Relaxed structures from a DFT study of Al in place of Hf at the 180° domain wall on (010) in polar orthorhombic (Pca21) Hf0.5Zr0.5O2

They can include metastable forms and reference structures, such as a clean host or a free molecule. Learned potentials proposed many of the starting structures, and made any amorphous part.

The defect with the wall at one place (AlHf27O112Zr28, charge -1), relaxed in r2SCAN+rVV10:
168
Lattice="5.0325 5.3034 0 -5.0325 5.3034 0 0.0008 0.0001 35.5588" pbc="T T T"
O -1.209 1.386 0.211
O -3.741 6.572 0.215
O 1.291 6.571 0.215
O -1.209 6.69 0.211
Hf 0.076 2.833 1.167
Zr -2.443 5.128 1.174
Zr 2.589 5.128 1.174
Hf 0.076 8.136 1.167
O -3.097 3.315 2.143
O 1.936 3.315 2.143
O -0.57 4.596 2.171
O -0.57 9.9 2.171
O -0.554 1.944 2.895
O -3.08 5.972 2.921
O 1.952 5.972 2.921
O -0.553 7.248 2.895
Hf 0.116 0.176 3.895
Hf 0.116 5.479 3.895
Zr -2.398 7.793 3.89
Zr 2.634 7.793 3.89
O -1.129 3.878 4.888
O -3.659 4.09 4.887
O 1.373 4.09 4.887
O -1.129 9.182 4.888
O -1.135 1.226 5.264
O 1.366 1.44 5.265
O -1.135 6.529 5.264
O 1.366 6.744 5.265
Hf 0.12 2.83 6.271
Zr -2.397 5.147 6.28
Zr 2.636 5.147 6.28
Hf 0.12 8.133 6.272
O -3.1 3.343 7.258
O 1.932 3.343 7.257
O -0.573 4.586 7.284
O -0.573 9.89 7.285
O -0.575 1.93 7.956
O -3.1 6.001 7.983
O 1.931 6.002 7.983
O -0.575 7.234 7.957
Hf 0.128 0.179 8.996
Hf 0.127 5.482 8.994
Zr -2.387 7.809 8.992
Zr 2.647 7.808 8.991
O -1.108 3.876 9.983
O -3.639 4.111 9.986
O 1.394 4.111 9.981
O -1.108 9.18 9.987
O -1.126 1.226 10.347
O 1.376 1.458 10.347
O -1.124 6.534 10.347
O 1.375 6.76 10.348
Hf 0.135 2.84 11.382
Zr -2.376 5.158 11.388
Zr 2.647 5.158 11.386
Hf 0.134 8.138 11.378
O -3.095 3.358 12.356
O 1.943 3.352 12.354
O -0.557 4.601 12.376
O -0.575 9.889 12.389
O -0.582 1.931 13.039
O -3.103 6.022 13.066
O 1.93 6.017 13.068
O -0.572 7.242 13.053
Hf 0.137 0.191 14.087
Hf 0.141 5.488 14.114
Zr -2.369 7.824 14.101
Zr 2.636 7.812 14.099
O -1.094 3.876 15.058
O -3.632 4.129 15.073
O 1.423 4.126 15.077
O -1.082 9.182 15.128
O -1.124 1.226 15.431
O 1.374 1.467 15.421
O -1.132 6.529 15.443
O 1.366 6.775 15.44
Hf 0.13 2.827 16.461
Zr 2.706 5.148 16.522
Zr -2.392 5.16 16.475
Hf 0.142 8.164 16.529
O -3.054 3.309 17.405
O 1.93 3.344 17.423
O -0.599 4.559 17.466
O -0.549 9.905 17.612
O -0.55 1.888 18.119
O -3.164 5.971 18.142
O 1.848 5.987 18.133
O -0.624 7.205 18.134
Al 0.246 0.309 19.044
Zr 2.646 7.722 19.123
Hf 0.072 5.454 19.16
Zr -2.442 7.772 19.152
O 1.28 4.084 20.137
O -3.867 4.175 20.082
O -1.234 3.812 20.156
O -1.321 8.976 20.32
O 3.927 6.365 20.378
O 1.329 1.442 20.491
O -1.164 6.428 20.516
O 1.364 6.735 20.514
Hf 0.07 2.797 21.493
Zr -2.525 5.114 21.451
Zr 2.65 5.11 21.463
Hf 0.075 8.103 21.483
O -3.128 3.312 22.456
O 1.843 3.311 22.516
O -0.634 4.556 22.509
O -0.601 9.857 22.549
O -0.643 1.897 23.195
O 1.898 5.948 23.247
O -3.15 5.958 23.245
O -0.611 7.226 23.233
Hf 0.05 0.161 24.218
Hf 0.048 5.451 24.175
Zr -2.467 7.763 24.191
Zr 2.555 7.753 24.184
O 1.278 3.912 25.2
O -1.224 4.005 25.19
O 3.807 4.016 25.207
O 1.277 9.214 25.183
O -1.191 6.543 25.619
O 3.837 6.56 25.614
O -3.723 6.68 25.616
O 1.309 6.68 25.615
Hf 0.023 8.114 26.549
Hf 0.025 2.818 26.552
Zr -2.484 5.11 26.553
Zr 2.536 5.117 26.556
O -1.829 3.302 27.55
O 0.674 4.577 27.581
O -1.831 8.603 27.552
O 0.677 9.879 27.572
O 0.656 1.933 28.306
O -1.848 5.948 28.331
O 3.185 5.95 28.33
O 0.658 7.237 28.306
Hf 0 0.161 29.276
Hf -0.002 5.467 29.281
Zr -2.518 7.77 29.272
Zr 2.515 7.77 29.273
O 1.26 3.87 30.289
O -1.242 4.062 30.288
O 3.791 4.063 30.287
O 1.26 9.173 30.288
O -1.254 1.414 30.68
O -3.786 6.517 30.678
O 1.247 6.519 30.679
O -1.254 6.718 30.681
Hf 0.005 2.814 31.65
Hf 0.005 8.119 31.65
Zr -2.512 5.127 31.657
Zr 2.522 5.126 31.656
O -1.833 3.31 32.635
O -1.833 8.614 32.636
O 0.67 4.585 32.66
O 0.67 9.888 32.66
O 0.682 1.94 33.388
O -1.827 5.956 33.418
O 3.206 5.956 33.418
O 0.681 7.244 33.389
Hf 0.038 0.177 34.378
Hf 0.038 5.481 34.378
Zr -2.476 7.775 34.374
Zr 2.556 7.775 34.374
O -1.18 3.92 35.344
O -3.711 4.037 35.346
O 1.322 4.037 35.345
O -1.18 9.224 35.344
